Relaxed point defects in MgZn4O5 (I-4)

Each is one defect in a periodic cell, named by the atoms that it adds and removes. Nearby atoms may have rearranged, and its site needn't be the most stable one. Unless it was free, the lattice is the bulk crystal's, which may come from another functional.

One interstitial O atom (Mg8O41Zn32, charge -2), loosely relaxed in r2SCAN:
81
Lattice="-7.198 7.198 0 -7.198 -7.198 0 -7.198 0 9.1067" pbc="T T T"
Zn -5.77 -4.254 0.019
Zn -4.32 -1.416 0.006
Mg -7.22 0.033 0.042
Zn -5.752 2.863 0.018
Zn -8.643 4.308 0
Mg -7.212 7.139 0.047
O -8.646 -6.49 1.132
O -10.098 -2.168 1.14
O -12.97 -0.79 1.149
O -5.773 -0.726 1.103
O -8.715 0.709 1.088
O -11.508 2.184 1.15
O -4.257 2.186 1.108
O -7.206 3.603 1.12
O -10.088 5.029 1.135
O -7.219 -3.516 1.156
Zn -7.897 -5.023 2.218
Zn -12.268 0.714 2.204
Zn -5.003 0.727 2.221
Zn -7.988 2.157 2.241
Mg -10.787 -3.606 2.283
Zn -13.657 -2.224 2.317
Zn -6.521 -2.084 2.322
Zn -9.371 -0.711 2.282
Mg -10.821 3.612 2.253
Zn -9.362 6.478 2.254
O -6.519 1.385 3.147
O -9.317 -4.295 3.356
O -12.216 -2.938 3.439
O -15.104 -1.408 3.362
O -10.866 -0.022 3.365
O -3.587 -0.008 3.389
O -13.689 1.422 3.382
O -9.414 2.902 3.381
O -12.256 4.297 3.354
O -7.942 -1.368 3.461
Zn -9.983 -5.773 4.516
Zn -8.651 -2.855 4.544
Mg -14.347 -0.032 4.521
Zn -10.177 1.447 4.509
Zn -13.018 2.901 4.514
Zn -8.669 4.348 4.506
Zn -11.537 5.749 4.523
Zn -12.954 -4.359 4.62
Zn -11.506 -1.461 4.565
Mg -7.185 0.126 4.625
O -5.787 -0.967 5.642
O -8.881 0.669 5.648
O -11.217 -4.981 5.695
O -14.455 -3.278 5.682
O -10.081 -2.166 5.709
O -12.906 -0.645 5.68
O -15.755 0.647 5.662
O -6.468 1.497 5.704
O -11.578 2.23 5.676
O -14.462 3.529 5.691
O -10.107 5.04 5.67
Zn -12.31 -6.44 6.77
Zn -16.578 -0.729 6.799
Zn -9.377 -0.714 6.837
Zn -12.219 0.778 6.832
Zn -15.154 2.099 6.841
Zn -7.831 2.18 6.794
Mg -10.789 3.613 6.799
Zn -13.7 4.956 6.849
Mg -10.759 -3.578 6.856
Zn -13.666 -2.046 6.876
O -18.058 -0.017 7.909
O -9.33 2.908 7.905
O -12.208 -2.848 7.96
O -7.932 -1.453 7.981
O -15.143 -1.362 8.012
O -10.813 0.029 7.996
O -13.688 1.428 7.996
O -16.553 2.87 7.997
O -12.215 4.27 7.974
O -13.685 -5.77 8.268
Zn -15.845 -2.857 9.077
Zn -18.728 -1.447 9.084
Zn -17.355 1.412 9.061
Zn -10.019 1.478 9.066

One interstitial O atom (Mg8O41Zn32, charge -1, atomic moments summing to 0.9 μB), relaxed in r2SCAN:
81
Lattice="-7.198 7.198 0 -7.198 -7.198 0 -7.198 0 9.1067" pbc="T T T"
Zn -5.774 -4.267 0.03
Mg -7.219 0.023 0.022
Zn -5.754 2.867 0.006
Mg -7.215 7.148 0.056
O -8.647 -6.486 1.141
O -10.094 -2.166 1.142
O -5.774 -0.729 1.094
O -8.691 0.712 1.097
O -11.514 2.177 1.149
O -4.264 2.189 1.105
O -7.209 3.606 1.11
O -10.092 5.025 1.126
O -7.224 -3.535 1.16
O -12.964 -0.769 1.15
Zn -7.91 -5.026 2.246
Zn -12.254 0.713 2.233
Zn -5.002 0.718 2.2
Zn -7.964 2.16 2.236
Mg -10.792 -3.602 2.278
Zn -13.668 -2.209 2.3
Zn -6.504 -2.102 2.309
Zn -9.361 -0.714 2.277
Mg -10.813 3.605 2.253
Zn -9.368 6.471 2.252
O -6.484 1.411 3.189
O -9.34 -4.293 3.381
O -12.224 -2.918 3.43
O -15.109 -1.412 3.374
O -10.831 -0.011 3.393
O -3.596 -0.006 3.388
O -13.686 1.426 3.395
O -9.396 2.893 3.382
O -12.245 4.297 3.365
O -7.925 -1.373 3.454
Zn -10.012 -5.773 4.515
Zn -8.641 -2.852 4.544
Mg -14.371 -0.018 4.527
Zn -10.141 1.456 4.526
Zn -12.997 2.895 4.525
Zn -8.68 4.354 4.503
Zn -11.521 5.741 4.519
Zn -12.982 -4.34 4.558
Zn -11.513 -1.452 4.563
Mg -7.164 0.092 4.591
O -11.331 -5.013 5.675
O -14.482 -3.359 5.696
O -10.081 -2.163 5.707
O -5.751 -0.906 5.66
O -12.934 -0.67 5.676
O -15.786 0.678 5.665
O -8.788 0.712 5.681
O -6.484 1.501 5.718
O -11.553 2.209 5.684
O -14.439 3.559 5.691
O -10.103 5.039 5.681
Zn -12.303 -6.471 6.799
Mg -10.788 -3.589 6.833
Zn -16.585 -0.717 6.802
Zn -9.364 -0.718 6.837
Zn -12.234 0.758 6.825
Zn -15.141 2.125 6.836
Zn -7.845 2.195 6.824
Mg -10.787 3.609 6.806
Zn -13.685 -2.07 6.863
Zn -13.686 4.979 6.851
O -12.231 -2.869 7.947
O -18.055 -0.001 7.926
O -9.322 2.894 7.911
O -15.15 -1.375 7.997
O -7.922 -1.441 7.979
O -10.807 0.02 7.976
O -13.69 1.429 7.985
O -16.573 2.873 7.967
O -12.209 4.281 7.971
O -13.711 -5.762 8.214
Zn -15.845 -2.857 9.085
Zn -18.726 -1.445 9.094
Zn -11.523 -1.432 9.093
Zn -17.332 1.426 9.077
Zn -10.032 1.462 9.077
Zn -15.849 4.307 9.089

One interstitial Mg atom (Mg9O40Zn32, charge +2), loosely relaxed in r2SCAN:
81
Lattice="-7.198 7.198 0 -7.198 -7.198 0 -7.198 0 9.1067" pbc="T T T"
Zn -4.301 -1.419 0.027
Zn -10.107 1.421 0
Zn -5.778 2.86 0.019
O -8.619 -6.409 1.098
O -7.203 -3.568 1.124
O -10.111 -2.199 1.137
O -12.956 -0.675 1.088
O -5.761 -0.722 1.144
O -8.656 0.641 1.087
O -11.553 2.155 1.103
O -4.336 2.17 1.17
O -7.249 3.622 1.192
O -10.022 5.01 1.222
Zn -7.885 -4.984 2.291
Mg -10.747 -3.637 2.292
Zn -13.355 -2.084 2.273
Zn -6.548 -2.127 2.292
Zn -9.405 -0.774 2.272
Zn -2.254 -0.42 2.285
Zn -12.246 0.741 2.267
Zn -5.064 0.721 2.275
Zn -7.891 1.886 2.287
Mg -11.04 3.563 2.275
Mg -8.592 4.354 2.286
O -9.373 2.972 3.337
O -9.341 -4.333 3.435
O -15.121 -1.475 3.391
O -7.959 -1.413 3.442
O -10.805 0.029 3.404
O -13.686 1.418 3.42
O -12.147 -2.904 3.46
O -3.653 0.026 3.473
O -6.484 1.408 3.465
O -12.322 4.333 3.451
Mg -14.386 -0.018 4.542
Zn -10.105 1.474 4.544
Zn -10.074 -5.733 4.613
Zn -12.947 -4.332 4.564
Zn -8.642 -2.88 4.573
Zn -11.47 -1.404 4.599
Mg -7.224 -0.019 4.594
Zn -13.012 2.865 4.584
Zn -11.575 5.762 4.581
Zn -8.648 4.348 4.849
O -11.522 -5.026 5.712
O -14.352 -3.602 5.73
O -10.068 -2.16 5.731
O -12.959 -0.713 5.678
O -5.796 -0.709 5.709
O -15.816 0.676 5.667
O -8.66 0.765 5.655
O -11.528 2.179 5.689
O -14.423 3.592 5.733
O -10.156 5.043 5.745
Zn -12.253 -6.471 6.826
Mg -10.814 -3.6 6.819
Zn -16.563 -0.7 6.85
Zn -9.385 -0.661 6.8
Zn -12.242 0.726 6.827
Zn -15.102 2.103 6.821
Zn -13.675 5.041 6.832
Zn -13.623 -2.138 6.867
Zn -7.943 2.154 6.853
Mg -10.865 3.594 6.859
O -15.11 -1.449 7.948
O -7.92 -1.367 7.947
O -16.585 2.831 7.928
O -9.396 2.906 7.939
O -13.695 -5.751 7.958
O -12.185 -2.862 7.995
O -18.011 0.001 7.957
O -10.802 0.011 7.99
O -13.683 1.42 8
O -12.28 4.301 7.999
Zn -15.839 4.319 8.821
Mg -14.398 -7.16 9.089
Zn -12.995 -4.302 9.062
Zn -15.853 -2.874 9.084
Zn -18.699 -1.445 9.073
Mg -14.387 -0.045 9.083
Zn -10.108 1.49 9.087

O in place of one Mg atom (Mg7O41Zn32, charge +2), loosely relaxed in r2SCAN:
80
Lattice="-7.198 7.198 0 -7.198 -7.198 0 -7.198 0 9.1067" pbc="T T T"
Zn -11.548 -1.42 0.001
Zn -4.349 -1.441 0.013
Zn -10.096 1.428 0.015
Zn -5.764 2.879 0.003
Zn -8.656 4.276 0.026
O -7.432 7.127 0.236
O -8.37 -6.724 0.957
O -7.201 -3.582 1.122
O -10.103 -2.152 1.136
O -5.784 -0.699 1.125
O -8.645 0.718 1.135
O -4.269 2.156 1.142
O -10.102 5.013 1.147
O -11.534 2.17 1.152
O -7.201 3.585 1.15
O -12.911 -0.74 1.252
Mg -10.788 -3.593 2.272
Zn -13.687 -2.205 2.302
Zn -6.474 -2.116 2.289
Zn -9.363 -0.715 2.268
Zn -5.055 0.726 2.265
Zn -12.238 0.755 2.294
Zn -7.938 2.145 2.298
Mg -10.824 3.586 2.287
Zn -7.779 -4.855 2.418
Zn -9.394 6.312 2.37
O -9.35 -4.329 3.387
O -12.219 -2.905 3.414
O -15.098 -1.439 3.443
O -7.935 -1.433 3.42
O -10.811 -0.001 3.416
O -3.574 0.012 3.379
O -6.485 1.425 3.421
O -9.386 2.888 3.412
O -12.247 4.323 3.411
O -13.665 1.435 3.464
Zn -10.067 -5.761 4.567
Zn -12.952 -4.336 4.553
Zn -8.646 -2.865 4.571
Zn -11.527 -1.451 4.554
Mg -14.394 -0.004 4.582
Mg -7.214 0.004 4.55
Zn -10.101 1.446 4.558
Zn -12.941 2.919 4.606
Zn -8.651 4.298 4.573
Zn -11.541 5.776 4.556
O -11.505 -5.045 5.69
O -14.398 -3.6 5.685
O -10.096 -2.176 5.702
O -12.962 -0.73 5.689
O -5.786 -0.715 5.683
O -15.82 0.73 5.69
O -8.655 0.72 5.675
O -11.512 2.179 5.724
O -14.407 3.627 5.722
O -10.093 5.051 5.685
Zn -12.244 -6.496 6.828
Mg -10.808 -3.612 6.838
Zn -13.683 -2.164 6.842
Zn -16.563 -0.703 6.818
Zn -9.394 -0.699 6.798
Zn -12.272 0.719 6.809
Zn -7.941 2.156 6.819
Mg -10.81 3.64 6.828
Zn -15.125 2.17 6.854
Zn -13.684 5.075 6.869
O -13.632 -5.624 7.852
O -8.023 -1.507 7.937
O -12.229 -2.875 7.967
O -15.12 -1.418 7.964
O -18.008 -0.003 7.97
O -10.812 -0.009 7.969
O -13.678 1.44 7.983
O -16.583 2.869 7.975
O -9.366 2.907 7.957
O -12.241 4.329 7.979
Zn -10.194 1.502 8.966
Zn -12.95 -4.327 9.094
Zn -15.843 -2.839 9.097
Mg -14.415 0.013 9.101

O in place of one Mg atom (Mg7O41Zn32, charge -2), loosely relaxed in r2SCAN:
80
Lattice="-7.198 7.198 0 -7.198 -7.198 0 -7.198 0 9.1067" pbc="T T T"
Zn -4.313 -1.431 0.002
Zn -10.083 1.391 0.009
O -1.25 0.084 0.669
O -7.093 -3.512 1.14
O -9.993 -2.215 1.132
O -5.755 -0.669 1.126
O -8.615 0.681 1.135
O -4.421 2.241 1.126
O -7.263 3.563 1.148
O -10.165 4.919 1.141
O -12.743 -0.875 1.236
O -11.493 2.129 1.161
O -9.041 -5.942 1.494
Zn -13.694 -2.161 2.227
Zn -12.263 0.655 2.207
Zn -9.322 6.369 2.187
Mg -10.794 -3.591 2.269
Zn -6.43 -2.082 2.314
Zn -9.361 -0.751 2.277
Zn -5.002 0.759 2.264
Zn -7.91 2.118 2.297
Mg -10.811 3.53 2.303
Zn -7.791 -4.824 2.403
O -12.237 -2.923 3.419
O -15.114 -1.458 3.417
O -7.887 -1.401 3.45
O -10.773 -0.008 3.427
O -3.565 -0.032 3.366
O -13.633 1.431 3.424
O -6.471 1.403 3.44
O -9.366 2.842 3.421
O -12.207 4.309 3.422
O -9.359 -4.201 3.472
Zn -10.039 -5.757 4.478
Zn -11.531 -1.46 4.528
Mg -14.394 -0.012 4.498
Zn -8.611 4.286 4.529
Zn -11.476 5.773 4.542
Zn -12.937 -4.343 4.573
Zn -8.646 -2.796 4.638
Mg -7.177 0.005 4.604
Zn -10.055 1.39 4.581
Zn -12.931 2.878 4.565
O -12.99 -0.718 5.65
O -15.801 0.711 5.635
O -11.452 -5.057 5.653
O -14.397 -3.613 5.676
O -10.131 -2.135 5.721
O -5.719 -0.73 5.668
O -8.618 0.705 5.715
O -11.492 2.158 5.699
O -14.372 3.581 5.664
O -10.051 5.017 5.672
Zn -12.201 -6.499 6.846
Mg -10.801 -3.615 6.816
Zn -13.65 -2.193 6.809
Zn -16.506 -0.728 6.782
Zn -12.284 0.715 6.79
Zn -15.151 2.182 6.808
Mg -10.765 3.598 6.796
Zn -9.338 -0.695 6.93
Zn -7.868 2.102 6.898
Zn -13.652 5.066 6.856
O -13.533 -5.619 7.85
O -7.999 -1.681 7.814
O -12.199 -2.851 7.946
O -17.931 -0.055 7.94
O -13.716 1.433 7.947
O -16.608 2.811 7.949
O -9.347 2.908 7.928
O -12.189 4.278 7.918
O -15.073 -1.43 7.95
O -10.864 0.04 7.959
Zn -10.172 1.513 9.036
Zn -12.913 -4.35 9.093
Zn -15.766 -2.901 9.085
Zn -18.682 -1.478 9.085
Mg -14.39 0.001 9.092
Zn -13.036 2.923 9.064
Zn -15.879 4.317 9.093

O in place of one Mg atom (Mg7O41Zn32, charge +1, atomic moments summing to 0.9 μB), loosely relaxed in r2SCAN:
80
Lattice="-7.198 7.198 0 -7.198 -7.198 0 -7.198 0 9.1067" pbc="T T T"
Zn -11.534 -1.437 0.01
Zn -10.092 1.41 0.016
O -0.436 0.128 0.358
O -8.543 -6.505 1.073
O -7.186 -3.568 1.127
O -10.068 -2.182 1.141
O -5.767 -0.697 1.119
O -8.632 0.705 1.138
O -4.31 2.174 1.141
O -10.087 5.025 1.14
O -11.513 2.171 1.152
O -7.214 3.584 1.151
O -12.809 -0.795 1.29
Mg -10.8 -3.591 2.278
Zn -13.678 -2.187 2.28
Zn -6.462 -2.114 2.287
Zn -9.357 -0.731 2.274
Zn -12.209 0.73 2.275
Zn -5.067 0.734 2.265
Zn -7.934 2.139 2.297
Mg -10.806 3.585 2.274
Zn -7.785 -4.815 2.441
Zn -9.433 6.305 2.405
O -9.369 -4.328 3.401
O -12.232 -2.916 3.424
O -15.1 -1.422 3.425
O -7.917 -1.444 3.428
O -10.78 0.003 3.436
O -3.599 0.024 3.395
O -13.655 1.437 3.439
O -6.49 1.417 3.428
O -9.372 2.898 3.408
O -12.222 4.327 3.402
Zn -11.534 -1.448 4.539
Zn -10.085 -5.755 4.584
Zn -12.956 -4.345 4.569
Zn -8.647 -2.868 4.574
Mg -14.387 0.003 4.559
Mg -7.207 -0.008 4.562
Zn -10.068 1.454 4.563
Zn -12.922 2.905 4.576
Zn -8.622 4.305 4.565
Zn -11.536 5.775 4.564
O -11.517 -5.059 5.713
O -14.396 -3.604 5.695
O -10.115 -2.193 5.681
O -12.969 -0.723 5.677
O -5.777 -0.728 5.685
O -15.817 0.724 5.675
O -8.639 0.713 5.681
O -11.498 2.181 5.714
O -14.39 3.594 5.688
O -10.074 5.056 5.669
Mg -10.81 -3.62 6.839
Zn -13.669 -2.17 6.838
Zn -16.55 -0.709 6.817
Zn -9.38 -0.727 6.782
Zn -12.265 0.72 6.795
Zn -7.917 2.136 6.84
Zn -15.128 2.162 6.838
Mg -10.795 3.646 6.804
Zn -12.267 -6.512 6.863
Zn -13.68 5.05 6.854
O -8.035 -1.609 7.839
O -13.652 -5.678 7.917
O -9.371 2.909 7.944
O -12.221 -2.88 7.968
O -15.105 -1.418 7.962
O -17.991 -0.018 7.968
O -10.805 -0.008 7.953
O -13.677 1.437 7.972
O -16.581 2.848 7.972
O -12.223 4.318 7.958
Zn -10.261 1.538 8.937
Zn -12.951 -4.34 9.097
Zn -15.83 -2.849 9.086
Zn -11.536 -1.444 9.104
Mg -14.404 0.009 9.099
Zn -12.985 2.898 9.09
Zn -15.844 4.286 9.104

O in place of one Mg atom (Mg7O41Zn32, charge -1, atomic moments summing to 0.9 μB), loosely relaxed in r2SCAN:
80
Lattice="-7.198 7.198 0 -7.198 -7.198 0 -7.198 0 9.1067" pbc="T T T"
Zn -4.318 -1.416 0.005
Zn -10.094 1.413 0.006
Zn -8.645 4.345 0.007
O -0.64 -0.096 0.632
O -7.159 -3.564 1.13
O -10.039 -2.191 1.127
O -5.765 -0.684 1.134
O -8.627 0.699 1.133
O -4.323 2.188 1.141
O -11.502 2.172 1.152
O -7.226 3.573 1.151
O -10.116 5.014 1.161
O -8.807 -6.407 1.274
O -12.776 -0.829 1.26
Zn -12.252 0.708 2.224
Zn -7.846 -4.93 2.319
Mg -10.809 -3.573 2.271
Zn -13.7 -2.152 2.255
Zn -6.462 -2.123 2.291
Zn -9.374 -0.734 2.269
Zn -5.047 0.749 2.284
Zn -7.929 2.139 2.295
Mg -10.81 3.58 2.279
Zn -9.408 6.361 2.356
O -9.358 -4.301 3.384
O -12.242 -2.92 3.419
O -15.115 -1.435 3.445
O -7.91 -1.426 3.427
O -10.785 0.011 3.423
O -3.618 0.011 3.431
O -13.672 1.433 3.412
O -6.494 1.416 3.438
O -9.378 2.885 3.406
O -12.221 4.318 3.408
Zn -11.534 -1.448 4.519
Mg -14.383 0.002 4.538
Zn -12.952 2.883 4.549
Zn -10.054 -5.744 4.554
Zn -12.949 -4.338 4.578
Zn -8.646 -2.863 4.572
Mg -7.205 -0.006 4.579
Zn -10.08 1.436 4.558
Zn -8.628 4.298 4.554
Zn -11.527 5.762 4.572
O -11.473 -5.036 5.68
O -14.401 -3.591 5.68
O -10.117 -2.174 5.669
O -12.967 -0.71 5.67
O -5.764 -0.727 5.679
O -15.797 0.726 5.67
O -8.643 0.724 5.676
O -11.512 2.178 5.696
O -14.387 3.589 5.671
O -10.074 5.033 5.684
Zn -12.236 -6.495 6.848
Mg -10.793 -3.602 6.832
Zn -13.649 -2.18 6.821
Zn -16.523 -0.718 6.801
Zn -9.361 -0.714 6.818
Zn -12.259 0.725 6.803
Zn -15.132 2.189 6.844
Mg -10.789 3.612 6.809
Zn -7.889 2.117 6.859
Zn -13.681 5.067 6.868
O -13.572 -5.605 7.839
O -8.026 -1.605 7.829
O -17.955 -0.03 7.944
O -9.361 2.906 7.941
O -12.212 4.295 7.942
O -12.195 -2.837 7.962
O -15.081 -1.422 7.958
O -10.811 0.027 7.958
O -13.684 1.437 7.972
O -16.588 2.85 7.976
Zn -10.152 1.508 9.024
Zn -12.935 -4.341 9.077
Zn -15.804 -2.868 9.082
Zn -18.722 -1.438 9.086
Mg -14.397 0.008 9.101
Zn -12.987 2.907 9.095

O in place of one Mg atom (Mg7O41Zn32, charge -3, atomic moments summing to 0.9 μB), loosely relaxed in r2SCAN:
80
Lattice="-7.198 7.198 0 -7.198 -7.198 0 -7.198 0 9.1067" pbc="T T T"
Zn -5.726 -4.464 0.004
Zn -4.328 -1.403 0.018
O -12.946 0.297 0.022
Zn -10.095 1.399 0.012
Zn -2.928 1.492 0.005
Zn -8.692 4.322 0.014
O -7.13 -3.583 1.114
O -9.971 -2.211 1.082
O -5.784 -0.669 1.147
O -8.62 0.673 1.14
O -4.413 2.233 1.149
O -8.812 -6.351 1.197
O -11.421 2.237 1.186
O -7.302 3.508 1.174
O -10.116 5.054 1.175
O -12.417 -1.295 1.745
Zn -12.366 0.632 1.999
Zn -7.945 -5.011 2.216
Zn -9.342 6.542 2.194
Mg -10.883 -3.499 2.251
Zn -6.503 -2.132 2.274
Zn -9.425 -0.757 2.257
Zn -5.059 0.777 2.3
Zn -7.977 2.075 2.346
Mg -10.812 3.649 2.311
Zn -13.758 -2.399 2.445
O -13.663 1.435 3.322
O -9.403 -4.259 3.371
O -15.166 -1.42 3.395
O -7.93 -1.424 3.436
O -10.789 0.036 3.416
O -3.627 0.007 3.411
O -9.407 2.893 3.426
O -12.249 4.363 3.424
O -6.53 1.38 3.491
O -12.258 -3.102 3.606
Zn -11.551 -1.461 4.443
Mg -14.351 0 4.449
Zn -10.056 -5.736 4.512
Zn -12.996 2.872 4.481
Zn -8.712 4.362 4.52
Zn -8.69 -2.871 4.557
Mg -7.252 -0.028 4.626
Zn -10.153 1.445 4.55
Zn -11.576 5.835 4.586
Zn -12.966 -4.484 4.779
O -14.49 -3.529 5.616
O -12.973 -0.717 5.632
O -15.751 0.72 5.594
O -14.41 3.583 5.645
O -10.153 -2.177 5.669
O -5.808 -0.713 5.742
O -8.718 0.71 5.681
O -11.571 2.21 5.695
O -10.134 5.049 5.681
O -11.416 -5.149 5.758
Zn -16.437 -0.733 6.741
Mg -10.803 -3.634 6.831
Zn -13.599 -2.235 6.8
Zn -12.295 0.724 6.782
Zn -15.152 2.172 6.807
Zn -8.073 2.198 6.78
Mg -10.883 3.657 6.824
Zn -9.434 -0.725 6.856
Zn -13.771 5.07 6.889
Zn -12.284 -6.577 7.078
O -13.565 -5.219 7.498
O -8.094 -1.6 7.864
O -15.021 -1.444 7.924
O -17.798 -0.073 7.918
O -9.461 2.937 7.927
O -12.158 -2.828 7.977
O -10.877 0.063 7.961
O -13.72 1.435 7.959
O -16.58 2.833 7.963
O -12.293 4.332 7.964
Zn -15.77 -2.892 9.051
Zn -18.826 -1.344 9.098
Mg -14.406 -0.007 9.091
Zn -13.038 2.913 9.094

O in place of one Zn atom (Mg8O41Zn31, charge -1, atomic moments summing to 0.9 μB), loosely relaxed in r2SCAN:
80
Lattice="-7.198 7.198 0 -7.198 -7.198 0 -7.198 0 9.1067" pbc="T T T"
Zn -11.542 -1.432 0.01
Zn -10.072 1.444 0.012
Zn -2.886 1.475 0.027
Zn -8.656 4.313 0.004
Mg -14.412 0.014 0.087
O -10.107 -2.146 1.128
O -5.736 -0.679 1.142
O -8.578 0.695 1.119
O -7.208 3.587 1.145
O -8.67 -6.475 1.162
O -7.35 -3.505 1.245
O -12.987 -0.761 1.153
O -4.321 2.21 1.163
O -10.078 5.036 1.16
O -11.347 2.047 1.266
Zn -6.457 -2.155 2.243
Mg -10.827 3.588 2.243
Zn -7.892 -5.016 2.258
Mg -10.78 -3.566 2.284
Zn -13.685 -2.188 2.308
Zn -9.352 -0.717 2.259
Zn -12.244 0.708 2.259
Zn -5.048 0.754 2.279
Zn -7.948 2.149 2.282
Zn -9.393 6.483 2.283
O -9.374 -4.304 3.418
O -12.219 -2.88 3.426
O -15.127 -1.417 3.417
O -7.896 -1.399 3.418
O -10.789 -0.043 3.435
O -3.619 0.02 3.439
O -13.688 1.421 3.421
O -6.491 1.452 3.44
O -9.376 2.9 3.415
O -12.224 4.319 3.405
Zn -10.052 -5.735 4.549
Zn -8.607 -2.864 4.516
Mg -14.399 0.004 4.542
Mg -7.206 0.012 4.549
Zn -10.101 1.431 4.523
Zn -12.955 2.871 4.525
Zn -8.663 4.34 4.53
Zn -11.535 5.751 4.543
Zn -12.957 -4.302 4.56
Zn -11.5 -1.451 4.609
O -11.498 -5.011 5.69
O -14.411 -3.567 5.672
O -10.024 -2.178 5.696
O -12.976 -0.688 5.658
O -5.785 -0.719 5.68
O -15.822 0.717 5.68
O -8.639 0.719 5.674
O -11.51 2.179 5.689
O -14.379 3.604 5.687
O -10.101 5.037 5.697
Zn -12.12 -6.515 6.728
Zn -8.038 2.241 6.74
Zn -16.541 -0.724 6.816
Zn -9.363 -0.723 6.844
Zn -12.214 0.703 6.812
Zn -15.093 2.156 6.827
Mg -10.83 3.613 6.824
Mg -10.783 -3.592 6.853
Zn -13.641 -2.165 6.867
Zn -13.71 5.049 6.853
O -13.789 -5.957 7.752
O -12.125 -2.709 7.829
O -15.114 -1.409 7.955
O -7.917 -1.415 8.015
O -17.994 -0.01 7.957
O -10.767 0.058 7.975
O -13.657 1.429 7.967
O -16.532 2.869 7.952
O -9.392 2.914 7.953
O -12.246 4.322 7.957
O -13.422 -5.241 8.978
Zn -15.812 -2.856 9.095
Zn -11.519 -1.455 9.093
Mg -14.361 -0.011 9.094
Zn -12.966 2.883 9.103

O in place of one Zn atom (Mg8O41Zn31, charge +1, atomic moments summing to 0.9 μB), loosely relaxed in r2SCAN:
80
Lattice="-7.198 7.198 0 -7.198 -7.198 0 -7.198 0 9.1067" pbc="T T T"
Zn -11.518 -1.437 0.002
Zn -4.304 -1.445 0.007
Mg -14.386 0.001 0.011
Zn -10.096 1.443 0.01
O -6.091 -4.408 0.318
O -7.033 -3.751 0.994
O -8.63 -6.475 1.116
O -10.035 -2.188 1.128
O -12.957 -0.721 1.134
O -5.766 -0.702 1.11
O -8.628 0.71 1.12
O -4.307 2.18 1.131
O -7.196 3.597 1.135
O -10.076 5.039 1.143
O -11.406 2.118 1.264
Mg -10.79 -3.597 2.264
Zn -13.674 -2.168 2.283
Zn -9.347 -0.717 2.261
Zn -12.218 0.694 2.281
Zn -5.036 0.759 2.263
Zn -7.928 2.163 2.274
Mg -10.775 3.627 2.287
Zn -9.355 6.473 2.265
Zn -7.955 -5.166 2.362
Zn -6.357 -2.013 2.37
O -9.343 -4.301 3.384
O -12.214 -2.892 3.397
O -7.891 -1.456 3.395
O -15.108 -1.413 3.412
O -10.782 -0.045 3.42
O -3.602 0.007 3.398
O -13.663 1.426 3.424
O -6.492 1.419 3.411
O -9.363 2.886 3.414
O -12.212 4.319 3.419
Zn -12.961 -4.323 4.531
Zn -10.083 1.426 4.534
Zn -8.644 4.337 4.527
Zn -10.081 -5.755 4.551
Zn -8.619 -2.886 4.565
Zn -11.508 -1.471 4.576
Mg -14.384 -0.007 4.56
Mg -7.207 0.003 4.555
Zn -12.952 2.875 4.557
Zn -11.503 5.792 4.583
O -11.514 -5.03 5.681
O -14.409 -3.592 5.661
O -10.067 -2.202 5.706
O -12.963 -0.728 5.68
O -5.77 -0.697 5.69
O -15.817 0.736 5.667
O -8.649 0.699 5.668
O -11.512 2.154 5.681
O -14.377 3.608 5.698
O -10.078 5.036 5.7
Zn -12.25 -6.443 6.835
Mg -10.795 -3.633 6.841
Zn -13.687 -2.178 6.81
Zn -16.572 -0.682 6.797
Zn -9.354 -0.738 6.823
Zn -12.228 0.708 6.814
Zn -15.106 2.169 6.841
Zn -7.951 2.175 6.779
Mg -10.821 3.593 6.798
Zn -13.669 5.053 6.849
O -13.777 -5.817 7.876
O -12.203 -2.768 7.893
O -15.11 -1.411 7.95
O -9.388 2.876 7.937
O -7.909 -1.426 7.983
O -18.005 0.007 7.962
O -10.794 -0.01 7.964
O -13.665 1.431 7.963
O -16.562 2.869 7.969
O -12.212 4.32 7.959
Zn -15.945 -2.817 8.942
Mg -14.396 0.017 9.086
Zn -10.093 1.428 9.098
Zn -12.958 2.886 9.09
Zn -15.833 4.314 9.096

Mg in place of one O atom (Mg9O39Zn32, charge +2), relaxed in r2SCAN:
80
Lattice="-7.198 7.198 0 -7.198 -7.198 0 -7.198 0 9.1067" pbc="T T T"
Zn -11.613 -1.407 0.008
Zn -4.117 -1.394 0.041
Mg -7.211 0.123 0.033
Zn -10 1.401 0.029
Zn -2.906 1.418 0.02
Zn -8.608 4.283 0.012
Mg -6.551 -2.446 0.163
O -8.607 -6.391 1.127
O -5.825 -0.892 1.103
O -13.021 -0.695 1.145
O -4.355 2.112 1.15
O -10.21 -2.153 1.213
O -8.615 0.696 1.196
O -11.426 2.12 1.215
O -7.188 3.575 1.163
O -10.019 5.031 1.201
Zn -7.838 -4.797 2.105
Mg -10.861 -3.654 2.313
Zn -13.687 -2.167 2.3
Zn -9.396 -0.719 2.313
Zn -5.053 0.646 2.27
Zn -12.276 0.688 2.331
Zn -7.901 2.162 2.336
Mg -10.755 3.598 2.318
Zn -9.297 6.551 2.284
Zn -6.542 -2.257 2.661
O -9.348 -4.319 3.358
O -12.261 -2.91 3.439
O -15.104 -1.413 3.438
O -10.83 -0.009 3.444
O -3.592 -0.005 3.403
O -6.47 1.358 3.421
O -13.742 1.5 3.352
O -9.351 2.868 3.444
O -7.998 -1.421 3.517
O -12.167 4.293 3.479
Zn -10.044 -5.749 4.534
Zn -12.947 -4.387 4.534
Mg -14.422 0.068 4.508
Zn -8.631 4.326 4.53
Zn -8.736 -2.926 4.598
Zn -11.541 -1.454 4.554
Mg -7.216 0.003 4.608
Zn -10.092 1.427 4.57
Zn -12.993 2.838 4.573
Zn -11.446 5.775 4.592
O -11.497 -5.051 5.705
O -14.398 -3.652 5.676
O -10.159 -2.194 5.742
O -5.763 -0.77 5.663
O -13.001 -0.677 5.657
O -15.828 0.702 5.712
O -8.654 0.706 5.705
O -11.543 2.149 5.686
O -14.432 3.597 5.685
O -10.03 5.027 5.742
Zn -13.693 -2.158 6.626
Zn -12.171 -6.565 6.752
Zn -16.516 -0.73 6.849
Zn -9.362 -0.747 6.804
Zn -12.261 0.73 6.822
Zn -7.943 2.141 6.827
Zn -15.15 2.178 6.838
Mg -10.852 3.59 6.776
Zn -13.701 5.018 6.838
Mg -10.839 -3.622 6.864
O -13.688 -5.883 7.898
O -10.813 -0.003 7.949
O -9.429 2.845 7.915
O -7.946 -1.464 7.973
O -17.962 -0.018 7.993
O -13.695 1.452 7.967
O -16.602 2.875 7.989
O -12.226 4.321 7.96
O -12.323 -2.942 8.062
O -15.034 -1.528 8.108
Zn -12.728 -4.755 9.027
Zn -16.224 -2.938 9.093
Mg -7.259 -0.041 9.104
Zn -12.956 2.896 9.101
